Relaxed point defects in FeAsS (P21/c)

Each is one defect in a periodic cell, named by the atoms that it adds and removes. Nearby atoms may have rearranged, and its site needn't be the most stable one. Unless it was free, the lattice is the bulk crystal's, which may come from another functional.

One Fe vacancy (As24Fe23S24, charge -2, atomic moments summing to 2 μB), loosely relaxed in r2SCAN:
71
Lattice="1.472 0 10.6169 7.81 -5.6431 -5.3118 7.81 5.6431 -5.3118" pbc="T T T"
S 14.37 -0.726 -9.679
As 12.852 0.709 -8.674
Fe 12.719 -0.048 -6.407
S 14.742 0.729 -6.273
As 11.752 2.09 -5.987
As 9.543 -2.1 -4.612
As 9.591 3.563 -4.568
S 6.572 -0.739 -4.367
S 12.269 -0.729 -4.378
Fe 8.597 0.046 -4.23
Fe 14.28 0.058 -4.247
Fe 5.983 -2.77 -3.734
Fe 11.699 -2.775 -3.732
Fe 5.953 2.847 -3.744
Fe 11.686 2.852 -3.729
S 8.03 -3.546 -3.559
S 7.993 2.072 -3.597
As 5.01 0.727 -3.336
As 10.717 0.734 -3.342
As 8.486 -0.732 -1.975
As 14.166 -0.738 -1.992
As 8.465 4.841 -1.961
S 5.498 -2.079 -1.712
S 11.202 -2.094 -1.723
S 5.497 3.545 -1.719
S 11.209 3.546 -1.718
Fe 7.528 -2.852 -1.568
Fe 7.53 2.769 -1.567
Fe 16.261 -0.046 -1.158
Fe 4.909 -0.054 -1.078
Fe 10.601 -0.052 -1.089
S 6.939 0.728 -0.938
S 12.632 0.733 -0.95
As 9.642 -3.566 -0.693
As 3.943 2.077 -0.678
As 9.654 2.082 -0.685
As 7.447 -2.082 0.683
As 13.144 -2.081 0.67
As 7.448 3.571 0.673
S 10.155 -0.737 0.936
S 4.485 -0.721 0.971
Fe 6.52 0.045 1.082
Fe 12.173 0.052 1.074
Fe 9.557 -2.773 1.557
Fe 9.562 2.867 1.566
S 5.897 -3.561 1.711
S 11.588 -3.556 1.695
S 5.902 2.085 1.707
S 11.589 2.085 1.719
As 8.6 -4.906 1.944
As 2.938 0.757 1.906
As 8.614 0.738 1.974
As 6.383 -0.738 3.337
As 12.078 -0.733 3.321
S 9.104 -2.089 3.59
S 9.088 3.559 3.596
Fe 5.433 -2.874 3.741
Fe 11.128 -2.859 3.715
Fe 5.423 2.774 3.729
Fe 11.119 2.775 3.746
Fe 2.769 -0.057 4.197
Fe 8.501 -0.051 4.225
S 4.799 0.726 4.335
S 10.525 0.738 4.366
As 7.551 -3.565 4.628
As 7.531 2.084 4.622
As 5.332 -2.078 5.993
S 2.348 -0.736 6.226
Fe 4.38 0.046 6.398
As 4.231 -0.71 8.669
S 2.7 0.726 9.659

One Fe vacancy (As24Fe23S24, charge -4), loosely relaxed in r2SCAN:
71
Lattice="1.472 0 10.6169 7.81 -5.6431 -5.3118 7.81 5.6431 -5.3118" pbc="T T T"
S 14.414 -0.706 -9.655
As 12.864 0.702 -8.679
Fe 12.72 -0.049 -6.41
S 14.756 0.719 -6.25
As 11.752 2.088 -5.988
As 9.541 -2.099 -4.61
As 9.592 3.566 -4.581
S 6.568 -0.736 -4.37
S 12.271 -0.732 -4.376
Fe 8.594 0.048 -4.227
Fe 14.274 0.054 -4.227
Fe 5.967 -2.76 -3.748
Fe 11.694 -2.776 -3.734
Fe 11.688 2.848 -3.731
Fe 5.952 2.856 -3.745
S 8.023 -3.541 -3.567
S 7.997 2.08 -3.592
As 5.002 0.734 -3.343
As 10.716 0.736 -3.345
As 8.483 -0.735 -1.973
As 14.177 -0.741 -1.97
As 8.441 4.867 -2.019
S 5.502 -2.084 -1.721
S 11.203 -2.096 -1.726
S 5.505 3.543 -1.712
S 11.206 3.551 -1.722
Fe 7.538 -2.854 -1.554
Fe 7.533 2.763 -1.549
Fe 16.246 -0.049 -1.184
Fe 4.9 -0.059 -1.09
Fe 10.594 -0.053 -1.094
S 12.627 0.73 -0.95
S 6.931 0.729 -0.944
As 9.65 -3.581 -0.689
As 3.937 2.073 -0.677
As 9.65 2.088 -0.687
As 7.447 -2.087 0.685
As 13.15 -2.077 0.666
As 7.45 3.578 0.672
S 10.159 -0.737 0.934
S 4.479 -0.719 0.961
Fe 6.523 0.042 1.087
Fe 12.176 0.054 1.077
Fe 9.559 -2.773 1.551
Fe 9.559 2.863 1.556
S 5.896 -3.567 1.718
S 11.587 -3.554 1.699
S 5.896 2.083 1.708
S 11.587 2.086 1.72
As 2.903 0.748 1.912
As 8.606 -4.907 1.966
As 8.613 0.74 1.971
As 6.385 -0.742 3.337
As 12.081 -0.738 3.322
S 9.107 -2.092 3.588
S 9.091 3.573 3.592
Fe 5.433 -2.874 3.747
Fe 11.132 -2.854 3.712
Fe 5.422 2.773 3.729
Fe 11.122 2.763 3.743
Fe 2.794 -0.058 4.211
Fe 8.499 -0.049 4.221
S 4.8 0.725 4.331
S 10.524 0.737 4.365
As 7.553 -3.586 4.618
As 7.536 2.096 4.62
As 5.329 -2.077 5.991
S 2.334 -0.735 6.215
Fe 4.372 0.046 6.386
As 4.219 -0.699 8.669
S 2.729 0.719 9.722

One Fe vacancy (As24Fe23S24, charge -1, atomic moments summing to 1 μB), relaxed in r2SCAN:
71
Lattice="1.472 0 10.6169 7.81 -5.6431 -5.3118 7.81 5.6431 -5.3118" pbc="T T T"
S 14.387 -0.727 -9.672
As 12.856 0.708 -8.67
Fe 12.715 -0.049 -6.403
S 14.73 0.735 -6.271
As 11.755 2.091 -5.988
As 9.541 -2.09 -4.622
As 9.605 3.55 -4.56
S 6.573 -0.74 -4.369
S 12.269 -0.735 -4.376
Fe 8.598 0.057 -4.23
Fe 14.285 0.053 -4.245
Fe 5.998 -2.778 -3.734
Fe 11.686 -2.787 -3.737
Fe 5.958 2.856 -3.741
Fe 11.687 2.854 -3.723
S 8.047 -3.536 -3.55
S 7.992 2.077 -3.598
As 5.006 0.726 -3.343
As 10.723 0.73 -3.341
As 8.487 -0.731 -1.976
As 14.167 -0.739 -1.984
As 8.45 4.835 -1.919
S 5.5 -2.078 -1.714
S 11.199 -2.096 -1.724
S 5.493 3.548 -1.719
S 11.21 3.54 -1.711
Fe 7.527 -2.854 -1.569
Fe 7.525 2.768 -1.572
Fe 4.91 -0.053 -1.087
Fe 10.603 -0.054 -1.089
Fe 16.267 -0.048 -1.149
S 6.939 0.727 -0.942
S 12.634 0.734 -0.949
As 9.639 -3.567 -0.692
As 3.942 2.077 -0.687
As 9.653 2.077 -0.682
As 7.447 -2.08 0.684
As 13.143 -2.079 0.668
As 7.443 3.564 0.68
S 10.155 -0.735 0.937
S 4.49 -0.726 0.961
Fe 6.515 0.047 1.076
Fe 12.175 0.056 1.074
Fe 9.556 -2.772 1.556
Fe 9.56 2.867 1.572
S 5.9 -3.562 1.713
S 11.585 -3.553 1.686
S 5.895 2.083 1.703
S 11.592 2.087 1.722
As 2.952 0.748 1.908
As 8.6 -4.904 1.952
As 8.613 0.737 1.974
As 6.384 -0.739 3.333
As 12.077 -0.73 3.318
S 9.104 -2.087 3.589
S 9.085 3.559 3.599
Fe 5.434 -2.873 3.742
Fe 11.128 -2.856 3.706
Fe 5.42 2.773 3.725
Fe 11.118 2.787 3.748
Fe 2.75 -0.067 4.202
Fe 8.501 -0.049 4.225
S 4.798 0.728 4.325
S 10.524 0.742 4.363
As 7.556 -3.565 4.63
As 7.531 2.084 4.623
As 5.335 -2.081 5.992
S 2.343 -0.739 6.239
Fe 4.366 0.045 6.367
As 4.228 -0.701 8.66
S 2.702 0.733 9.652

One Fe vacancy (As24Fe23S24, charge -3, atomic moments summing to 1.1 μB), loosely relaxed in r2SCAN:
71
Lattice="1.472 0 10.6169 7.81 -5.6431 -5.3118 7.81 5.6431 -5.3118" pbc="T T T"
S 14.419 -0.713 -9.641
As 12.861 0.706 -8.67
Fe 12.715 -0.048 -6.402
S 14.744 0.724 -6.256
As 11.748 2.087 -5.987
As 9.542 -2.093 -4.615
As 9.597 3.561 -4.584
S 6.571 -0.734 -4.367
S 12.272 -0.732 -4.372
Fe 8.596 0.049 -4.232
Fe 14.28 0.055 -4.228
Fe 5.979 -2.762 -3.737
Fe 11.696 -2.778 -3.739
Fe 11.693 2.842 -3.731
Fe 5.96 2.856 -3.737
S 8.026 -3.528 -3.565
S 8.004 2.078 -3.596
As 5.01 0.733 -3.34
As 10.718 0.732 -3.343
As 8.484 -0.733 -1.976
As 14.181 -0.742 -1.966
As 8.405 4.857 -2.02
S 5.497 -2.081 -1.714
S 11.201 -2.096 -1.727
S 5.498 3.546 -1.71
S 11.201 3.543 -1.73
Fe 7.528 -2.85 -1.566
Fe 7.523 2.763 -1.56
Fe 16.262 -0.048 -1.151
Fe 4.91 -0.059 -1.085
Fe 10.598 -0.054 -1.091
S 6.937 0.727 -0.942
S 12.63 0.73 -0.95
As 9.638 -3.571 -0.694
As 3.941 2.075 -0.684
As 9.649 2.086 -0.687
As 7.448 -2.087 0.685
As 13.149 -2.081 0.67
As 7.449 3.574 0.674
S 10.157 -0.736 0.936
S 4.484 -0.726 0.962
Fe 6.52 0.043 1.08
Fe 12.177 0.053 1.075
Fe 9.558 -2.774 1.555
Fe 9.562 2.866 1.562
S 5.901 -3.566 1.718
S 11.587 -3.558 1.697
S 5.899 2.084 1.708
S 11.592 2.087 1.717
As 2.923 0.754 1.876
As 8.611 -4.913 1.97
As 8.612 0.74 1.973
As 6.379 -0.738 3.337
As 12.079 -0.738 3.321
S 9.105 -2.09 3.589
S 9.093 3.57 3.598
Fe 5.432 -2.874 3.744
Fe 11.13 -2.854 3.708
Fe 5.42 2.771 3.731
Fe 11.118 2.765 3.739
Fe 2.756 -0.057 4.167
Fe 8.498 -0.049 4.224
S 4.787 0.72 4.333
S 10.524 0.737 4.361
As 7.554 -3.579 4.627
As 7.535 2.092 4.624
As 5.33 -2.075 5.991
S 2.342 -0.731 6.206
Fe 4.384 0.045 6.402
As 4.222 -0.701 8.675
S 2.731 0.727 9.719

One As vacancy (As23Fe24S24, charge +1, atomic moments summing to 1.9 μB), loosely relaxed in r2SCAN:
71
Lattice="1.472 0 10.6169 7.81 -5.6431 -5.3118 7.81 5.6431 -5.3118" pbc="T T T"
S 14.356 -0.747 -9.705
As 12.798 0.721 -8.651
Fe 12.737 -0.033 -6.407
S 14.759 0.732 -6.226
As 11.773 2.093 -6
As 9.559 3.557 -4.627
S 6.519 -0.703 -4.379
S 12.23 -0.747 -4.401
Fe 8.517 0.145 -4.233
Fe 14.277 0.052 -4.227
Fe 11.741 -2.8 -3.76
Fe 5.993 -2.77 -3.747
Fe 5.97 2.877 -3.741
Fe 11.662 2.875 -3.74
S 7.99 2.102 -3.588
S 7.859 -3.697 -3.505
As 10.689 0.73 -3.348
As 4.989 0.753 -3.332
As 8.507 -0.709 -1.983
As 14.183 -0.739 -1.978
As 8.5 4.902 -1.954
S 11.196 -2.095 -1.757
S 5.527 -2.076 -1.711
S 5.515 3.567 -1.713
S 11.213 3.557 -1.713
Fe 7.571 -2.869 -1.606
Fe 7.542 2.775 -1.575
Fe 4.919 -0.048 -1.088
Fe 10.608 -0.043 -1.089
Fe 16.308 -0.049 -1.09
S 6.945 0.733 -0.944
S 12.636 0.733 -0.947
As 9.672 -3.553 -0.693
As 3.955 2.085 -0.684
As 9.658 2.085 -0.68
As 7.441 -2.082 0.704
As 13.128 -2.082 0.67
As 7.444 3.562 0.687
S 4.453 -0.733 0.941
S 10.151 -0.743 0.938
Fe 6.488 0.043 1.075
Fe 12.175 0.05 1.085
Fe 0.767 0.107 1.094
Fe 9.547 -2.774 1.556
Fe 9.562 2.875 1.572
S 5.875 -3.56 1.707
S 11.575 -3.565 1.673
S 5.92 2.08 1.727
S 11.582 2.083 1.706
As 8.594 -4.901 1.962
As 2.914 0.749 1.97
As 8.608 0.731 1.974
As 6.394 -0.741 3.332
As 12.088 -0.751 3.362
S 9.097 3.562 3.589
Fe 5.428 -2.873 3.731
Fe 11.174 -2.916 3.674
S 9.156 -2.091 3.658
Fe 11.127 2.779 3.732
Fe 5.45 2.767 3.751
Fe 2.806 -0.052 4.217
Fe 8.498 -0.029 4.246
S 4.841 0.735 4.364
S 10.516 0.751 4.363
As 7.556 -3.55 4.608
As 7.543 2.095 4.621
As 5.315 -2.092 5.977
S 2.341 -0.734 6.248
Fe 4.368 0.044 6.381
As 4.271 -0.743 8.641
S 2.712 0.728 9.64

One As vacancy (As23Fe24S24, charge +3), relaxed in r2SCAN:
71
Lattice="1.472 0 10.6169 7.81 -5.6431 -5.3118 7.81 5.6431 -5.3118" pbc="T T T"
S 14.362 -0.742 -9.703
As 12.803 0.728 -8.655
Fe 12.738 -0.035 -6.404
S 14.759 0.732 -6.232
As 11.777 2.091 -6.004
As 9.561 3.559 -4.625
S 6.521 -0.705 -4.381
S 12.235 -0.744 -4.403
Fe 8.518 0.145 -4.239
Fe 14.274 0.051 -4.233
Fe 11.724 -2.795 -3.767
Fe 5.995 -2.765 -3.746
Fe 5.968 2.879 -3.744
Fe 11.669 2.866 -3.735
S 7.992 2.104 -3.591
S 7.852 -3.697 -3.504
As 10.683 0.73 -3.353
As 4.996 0.751 -3.334
As 8.503 -0.709 -1.981
As 14.189 -0.732 -1.972
As 8.501 4.901 -1.954
S 5.525 -2.076 -1.713
S 11.223 -2.086 -1.719
S 5.521 3.572 -1.718
S 11.214 3.553 -1.709
Fe 7.571 -2.869 -1.608
Fe 7.535 2.772 -1.579
Fe 4.918 -0.052 -1.083
Fe 10.615 -0.058 -1.088
Fe 16.312 -0.051 -1.086
S 12.637 0.738 -0.951
S 6.944 0.73 -0.944
As 9.665 -3.564 -0.698
As 3.972 2.077 -0.691
As 9.656 2.083 -0.685
As 7.439 -2.08 0.688
As 13.143 -2.065 0.693
As 7.442 3.566 0.686
S 4.447 -0.74 0.941
S 10.15 -0.735 0.941
Fe 6.479 0.05 1.081
Fe 0.778 0.125 1.087
Fe 12.173 0.057 1.078
Fe 9.552 -2.765 1.575
Fe 9.552 2.873 1.575
S 5.876 -3.565 1.71
S 11.572 -3.568 1.691
S 5.892 2.074 1.721
S 11.578 2.089 1.708
As 8.594 -4.905 1.96
As 2.928 0.735 1.98
As 8.604 0.737 1.971
As 6.391 -0.741 3.338
As 12.087 -0.742 3.361
S 9.136 -2.093 3.615
S 9.096 3.559 3.596
Fe 5.429 -2.873 3.729
Fe 11.176 -2.91 3.685
Fe 5.423 2.772 3.732
Fe 11.126 2.782 3.73
Fe 2.809 -0.057 4.224
Fe 8.514 -0.049 4.242
S 4.837 0.733 4.364
S 10.527 0.753 4.362
As 7.554 -3.556 4.616
As 7.54 2.091 4.618
As 5.317 -2.087 5.976
S 2.337 -0.736 6.251
Fe 4.362 0.056 6.388
As 4.278 -0.752 8.644
S 2.714 0.714 9.627

One As vacancy (As23Fe24S24, charge -1, atomic moments summing to 1.9 μB), loosely relaxed in r2SCAN:
71
Lattice="1.472 0 10.6169 7.81 -5.6431 -5.3118 7.81 5.6431 -5.3118" pbc="T T T"
S 14.379 -0.727 -9.676
As 12.832 0.743 -8.65
Fe 12.724 -0.046 -6.401
S 14.748 0.744 -6.263
As 11.765 2.083 -5.996
As 9.553 3.569 -4.631
S 12.229 -0.751 -4.397
S 6.532 -0.728 -4.361
Fe 14.276 0.047 -4.231
Fe 8.524 0.136 -4.228
Fe 11.73 -2.803 -3.76
S 8.089 -3.424 -3.653
Fe 5.966 -2.773 -3.729
Fe 5.969 2.871 -3.735
Fe 11.659 2.865 -3.739
S 7.993 2.097 -3.589
As 4.996 0.74 -3.333
As 10.687 0.728 -3.345
As 8.484 -0.74 -1.988
As 14.186 -0.738 -1.976
As 8.487 4.919 -1.982
S 11.191 -2.101 -1.757
S 5.509 -2.091 -1.71
S 5.511 3.561 -1.711
S 11.209 3.555 -1.713
Fe 7.524 -2.872 -1.579
Fe 7.537 2.771 -1.572
Fe 16.307 -0.051 -1.091
Fe 4.909 -0.049 -1.083
Fe 10.603 -0.047 -1.091
S 6.941 0.726 -0.943
S 12.635 0.73 -0.941
As 9.649 -3.557 -0.702
As 3.946 2.081 -0.679
As 9.652 2.08 -0.683
As 7.438 -2.09 0.681
As 13.133 -2.084 0.673
As 7.442 3.562 0.683
S 4.452 -0.737 0.948
S 10.15 -0.746 0.936
Fe 6.486 0.04 1.084
Fe 12.178 0.045 1.087
Fe 0.778 0.056 1.081
Fe 9.549 -2.778 1.551
Fe 9.556 2.869 1.57
S 5.879 -3.561 1.713
S 11.576 -3.565 1.678
S 5.911 2.079 1.723
S 11.582 2.082 1.706
As 8.591 -4.901 1.967
As 2.885 0.739 1.964
As 8.604 0.726 1.98
As 6.393 -0.747 3.337
As 12.088 -0.756 3.359
S 9.098 3.559 3.592
Fe 5.426 -2.876 3.738
Fe 11.169 -2.913 3.677
S 9.152 -2.097 3.654
Fe 11.124 2.769 3.73
Fe 5.452 2.766 3.753
Fe 2.802 -0.051 4.219
Fe 8.499 -0.034 4.25
S 4.834 0.733 4.363
S 10.516 0.746 4.367
As 7.563 -3.556 4.641
As 7.542 2.091 4.628
As 5.325 -2.087 5.991
S 2.337 -0.735 6.246
Fe 4.363 0.042 6.383
As 4.263 -0.74 8.642
S 2.718 0.727 9.675

One As vacancy (As23Fe24S24, charge -3, atomic moments summing to 2 μB), loosely relaxed in r2SCAN:
71
Lattice="1.472 0 10.6169 7.81 -5.6431 -5.3118 7.81 5.6431 -5.3118" pbc="T T T"
S 14.379 -0.716 -9.671
As 12.821 0.745 -8.645
Fe 12.721 -0.045 -6.399
S 14.744 0.744 -6.255
As 11.758 2.082 -5.99
As 9.538 3.576 -4.62
S 12.244 -0.756 -4.389
S 6.556 -0.731 -4.364
Fe 14.29 0.048 -4.226
Fe 8.541 0.122 -4.229
Fe 11.738 -2.805 -3.779
Fe 5.953 -2.779 -3.723
Fe 5.953 2.897 -3.732
Fe 11.658 2.864 -3.743
S 8.063 -3.454 -3.63
S 7.979 2.114 -3.591
As 10.69 0.705 -3.355
As 5.004 0.745 -3.337
As 8.504 -0.764 -2.018
As 14.19 -0.742 -1.975
As 8.485 4.923 -1.984
S 11.178 -2.104 -1.781
S 5.505 -2.089 -1.707
S 5.505 3.564 -1.71
S 11.208 3.553 -1.719
Fe 7.514 -2.877 -1.563
Fe 7.535 2.793 -1.564
Fe 4.909 -0.044 -1.085
Fe 10.605 -0.048 -1.088
Fe 16.307 -0.044 -1.09
S 6.945 0.733 -0.951
S 12.634 0.728 -0.938
As 9.652 -3.555 -0.699
As 3.933 2.093 -0.673
As 9.649 2.078 -0.687
As 7.438 -2.083 0.687
As 13.123 -2.088 0.671
As 7.438 3.557 0.685
S 10.151 -0.75 0.936
S 4.45 -0.738 0.942
Fe 6.482 0.043 1.078
Fe 12.176 0.046 1.09
Fe 0.78 0.063 1.083
Fe 9.545 -2.784 1.539
Fe 9.554 2.87 1.57
S 5.877 -3.56 1.712
S 11.581 -3.562 1.702
S 5.897 2.084 1.718
S 11.578 2.082 1.71
As 8.596 -4.896 1.97
As 8.599 0.725 1.97
As 2.887 0.751 1.959
As 6.395 -0.75 3.333
As 12.082 -0.77 3.362
S 9.099 3.561 3.597
Fe 5.424 -2.879 3.74
Fe 11.192 -2.922 3.669
S 9.185 -2.106 3.681
Fe 11.124 2.772 3.732
Fe 5.451 2.767 3.76
Fe 2.799 -0.049 4.216
Fe 8.495 -0.041 4.218
S 4.833 0.734 4.361
S 10.524 0.73 4.365
As 7.567 -3.546 4.639
As 7.54 2.082 4.631
As 5.327 -2.086 5.992
S 2.341 -0.736 6.244
Fe 4.367 0.041 6.381
As 4.265 -0.737 8.644
S 2.727 0.748 9.676

One As vacancy (As23Fe24S24, charge +2, atomic moments summing to 0.9 μB), loosely relaxed in r2SCAN:
71
Lattice="1.472 0 10.6169 7.81 -5.6431 -5.3118 7.81 5.6431 -5.3118" pbc="T T T"
S 14.358 -0.743 -9.702
As 12.799 0.723 -8.652
Fe 12.736 -0.035 -6.403
S 14.759 0.729 -6.227
As 11.771 2.092 -6.002
As 9.559 3.554 -4.626
S 6.515 -0.702 -4.382
S 12.237 -0.74 -4.401
Fe 14.277 0.049 -4.225
Fe 8.513 0.144 -4.234
Fe 11.738 -2.801 -3.765
Fe 5.996 -2.77 -3.744
Fe 5.967 2.88 -3.743
Fe 11.663 2.87 -3.741
S 7.989 2.103 -3.59
S 7.863 -3.694 -3.506
As 10.682 0.73 -3.347
As 4.991 0.752 -3.333
As 8.502 -0.712 -1.982
As 14.189 -0.727 -1.971
As 8.498 4.9 -1.953
S 5.524 -2.076 -1.71
S 11.205 -2.09 -1.731
S 5.516 3.568 -1.716
S 11.213 3.553 -1.714
Fe 7.567 -2.87 -1.602
Fe 7.538 2.775 -1.577
Fe 4.919 -0.049 -1.086
Fe 10.611 -0.05 -1.089
Fe 16.312 -0.046 -1.086
S 6.945 0.733 -0.946
S 12.636 0.738 -0.95
As 9.667 -3.563 -0.697
As 3.976 2.081 -0.68
As 9.656 2.085 -0.682
As 7.443 -2.084 0.701
As 13.135 -2.074 0.681
As 7.442 3.566 0.682
S 4.449 -0.739 0.94
S 10.152 -0.738 0.941
Fe 6.482 0.043 1.073
Fe 0.771 0.108 1.096
Fe 12.173 0.054 1.08
Fe 9.555 -2.771 1.565
Fe 9.553 2.874 1.573
S 5.877 -3.56 1.707
S 11.585 -3.565 1.674
S 5.912 2.071 1.719
S 11.578 2.087 1.709
As 8.598 -4.902 1.964
As 2.922 0.738 1.973
As 8.606 0.733 1.972
As 6.393 -0.742 3.331
As 12.086 -0.745 3.358
S 9.093 3.563 3.591
Fe 5.429 -2.874 3.728
Fe 11.186 -2.912 3.683
S 9.156 -2.091 3.651
Fe 5.427 2.779 3.73
Fe 11.122 2.78 3.732
Fe 2.807 -0.056 4.218
Fe 8.498 -0.032 4.242
S 4.837 0.733 4.357
S 10.516 0.752 4.362
As 7.557 -3.547 4.61
As 7.54 2.095 4.62
As 5.314 -2.094 5.975
S 2.34 -0.736 6.248
Fe 4.369 0.044 6.378
As 4.271 -0.744 8.639
S 2.717 0.725 9.644

One As vacancy (As23Fe24S24, charge -2, atomic moments summing to 1 μB), relaxed in r2SCAN:
71
Lattice="1.472 0 10.6169 7.81 -5.6431 -5.3118 7.81 5.6431 -5.3118" pbc="T T T"
S 14.372 -0.719 -9.67
As 12.824 0.75 -8.647
Fe 12.723 -0.044 -6.399
S 14.746 0.748 -6.255
As 11.761 2.084 -5.988
As 9.541 3.571 -4.62
S 6.56 -0.729 -4.361
S 12.238 -0.747 -4.388
Fe 14.282 0.047 -4.226
Fe 8.55 0.118 -4.229
Fe 11.722 -2.807 -3.761
Fe 5.96 -2.775 -3.727
Fe 5.959 2.893 -3.73
Fe 11.669 2.867 -3.74
S 8.071 -3.455 -3.645
S 7.985 2.115 -3.591
As 10.698 0.706 -3.354
As 5.006 0.743 -3.341
As 8.51 -0.764 -2.017
As 14.189 -0.744 -1.972
As 8.481 4.92 -1.98
S 11.187 -2.102 -1.757
S 5.507 -2.086 -1.71
S 5.506 3.568 -1.712
S 11.205 3.553 -1.717
Fe 7.52 -2.875 -1.574
Fe 7.532 2.789 -1.563
Fe 4.912 -0.041 -1.083
Fe 10.609 -0.049 -1.083
Fe 16.305 -0.046 -1.087
S 6.951 0.73 -0.948
S 12.636 0.729 -0.939
As 9.645 -3.559 -0.701
As 3.949 2.086 -0.682
As 9.649 2.076 -0.687
As 7.44 -2.085 0.675
As 13.135 -2.083 0.675
As 7.441 3.562 0.683
S 4.451 -0.735 0.946
S 10.147 -0.749 0.935
Fe 6.482 0.043 1.081
Fe 12.176 0.043 1.088
Fe 0.774 0.057 1.084
Fe 9.546 -2.785 1.548
Fe 9.555 2.869 1.569
S 5.884 -3.558 1.716
S 11.574 -3.566 1.676
S 5.911 2.081 1.728
S 11.581 2.084 1.707
As 8.591 -4.904 1.967
As 2.878 0.739 1.963
As 8.602 0.727 1.973
As 6.391 -0.748 3.336
As 12.081 -0.744 3.357
S 9.099 3.558 3.597
Fe 5.422 -2.876 3.741
Fe 11.167 -2.911 3.681
S 9.149 -2.096 3.651
Fe 11.128 2.776 3.728
Fe 5.448 2.764 3.76
Fe 2.797 -0.05 4.217
Fe 8.496 -0.043 4.22
S 4.832 0.731 4.359
S 10.529 0.734 4.364
As 7.559 -3.554 4.641
As 7.543 2.082 4.631
As 5.33 -2.085 5.992
S 2.337 -0.738 6.245
Fe 4.364 0.041 6.379
As 4.267 -0.735 8.643
S 2.718 0.728 9.68

One As vacancy (As23Fe24S24, charge -4, atomic moments summing to 0.9 μB), loosely relaxed in r2SCAN:
71
Lattice="1.472 0 10.6169 7.81 -5.6431 -5.3118 7.81 5.6431 -5.3118" pbc="T T T"
S 14.387 -0.714 -9.676
As 12.822 0.741 -8.646
Fe 12.716 -0.047 -6.414
S 14.74 0.74 -6.252
As 11.758 2.077 -5.992
As 9.539 3.582 -4.62
S 12.235 -0.786 -4.394
S 6.553 -0.729 -4.361
Fe 14.294 0.048 -4.223
Fe 8.538 0.124 -4.229
Fe 11.789 -2.811 -3.75
Fe 5.947 -2.78 -3.728
Fe 5.954 2.897 -3.733
Fe 11.656 2.865 -3.744
S 8.064 -3.448 -3.632
S 7.98 2.117 -3.59
As 10.696 0.698 -3.359
As 4.999 0.75 -3.33
As 8.505 -0.765 -2.02
As 14.187 -0.747 -1.979
As 8.489 4.927 -1.984
S 11.169 -2.101 -1.795
S 5.504 -2.087 -1.708
S 5.499 3.559 -1.708
S 11.209 3.557 -1.723
Fe 7.515 -2.877 -1.562
Fe 7.536 2.795 -1.563
Fe 4.903 -0.038 -1.083
Fe 10.602 -0.042 -1.087
Fe 16.303 -0.043 -1.104
S 6.941 0.734 -0.949
S 12.633 0.726 -0.937
As 9.65 -3.553 -0.698
As 9.648 2.081 -0.69
As 3.895 2.112 -0.641
As 7.436 -2.087 0.685
As 13.122 -2.091 0.667
As 7.443 3.555 0.688
S 10.148 -0.751 0.933
S 4.455 -0.734 0.944
Fe 6.492 0.038 1.078
Fe 12.174 0.043 1.089
Fe 0.785 0.064 1.095
Fe 9.541 -2.782 1.534
Fe 9.56 2.87 1.568
S 5.876 -3.566 1.713
S 11.579 -3.564 1.697
S 5.909 2.081 1.722
S 11.581 2.078 1.711
As 8.594 -4.894 1.967
As 8.601 0.725 1.971
As 2.904 0.786 1.959
As 6.395 -0.75 3.333
As 12.077 -0.79 3.361
Fe 11.177 -2.931 3.64
S 9.101 3.563 3.593
Fe 5.423 -2.877 3.743
S 9.185 -2.106 3.69
Fe 11.126 2.771 3.732
Fe 5.456 2.762 3.767
Fe 2.801 -0.047 4.214
Fe 8.491 -0.036 4.222
S 4.836 0.733 4.366
S 10.522 0.727 4.364
As 7.565 -3.55 4.637
As 7.54 2.086 4.632
As 5.328 -2.087 5.993
S 2.342 -0.735 6.241
Fe 4.37 0.038 6.383
As 4.263 -0.734 8.648
S 2.728 0.755 9.676

One S vacancy (As24Fe24S23, charge +2), loosely relaxed in r2SCAN:
71
Lattice="1.472 0 10.6169 7.81 -5.6431 -5.3118 7.81 5.6431 -5.3118" pbc="T T T"
S 14.371 -0.753 -9.695
As 12.85 0.718 -8.624
Fe 12.687 -0.065 -6.435
As 11.802 2.078 -5.99
As 9.56 -2.074 -4.641
As 9.563 3.544 -4.632
S 6.564 -0.725 -4.382
S 12.267 -0.735 -4.377
Fe 8.592 0.053 -4.231
Fe 14.31 0.032 -4.138
Fe 5.99 -2.765 -3.721
Fe 11.674 -2.762 -3.743
Fe 5.973 2.875 -3.747
Fe 11.678 2.871 -3.739
S 8.008 -3.536 -3.609
S 7.989 2.086 -3.614
As 5.01 0.739 -3.34
As 10.721 0.738 -3.349
As 8.631 4.824 -2.072
As 8.501 -0.71 -1.979
As 14.171 -0.756 -1.935
S 11.19 -2.099 -1.718
S 5.511 -2.049 -1.714
S 11.229 3.541 -1.71
S 5.493 3.576 -1.737
Fe 7.539 -2.762 -1.646
Fe 7.554 2.836 -1.582
Fe 10.61 -0.055 -1.08
Fe 16.292 -0.059 -1.094
Fe 4.916 -0.026 -1.086
S 12.632 0.739 -0.94
S 6.947 0.758 -0.943
As 9.582 -3.571 -0.704
As 3.959 2.088 -0.69
As 9.666 2.084 -0.679
As 7.444 -2.09 0.653
As 13.125 -2.092 0.673
As 7.45 3.586 0.7
S 4.456 -0.729 0.938
S 10.159 -0.742 0.94
Fe 0.776 0.05 1.101
Fe 6.48 0.059 1.069
Fe 12.183 0.051 1.09
Fe 9.56 -2.772 1.567
Fe 9.564 2.87 1.57
S 5.887 -3.573 1.687
S 11.579 -3.558 1.701
S 5.891 2.091 1.702
S 11.592 2.088 1.714
As 8.605 -4.911 1.926
As 8.599 0.734 1.966
As 2.915 0.752 1.963
As 6.384 -0.74 3.321
As 12.057 -0.739 3.328
S 9.094 -2.092 3.593
S 9.096 3.547 3.595
Fe 5.437 -2.875 3.728
Fe 11.12 -2.874 3.731
Fe 5.407 2.767 3.724
Fe 11.13 2.777 3.735
Fe 2.778 -0.063 4.22
Fe 8.499 -0.05 4.221
S 4.826 0.727 4.36
S 10.526 0.744 4.363
As 7.544 -3.56 4.625
As 7.537 2.076 4.614
As 5.335 -2.086 5.995
S 2.353 -0.755 6.253
Fe 4.365 0.048 6.383
As 4.268 -0.728 8.643
S 2.705 0.732 9.663
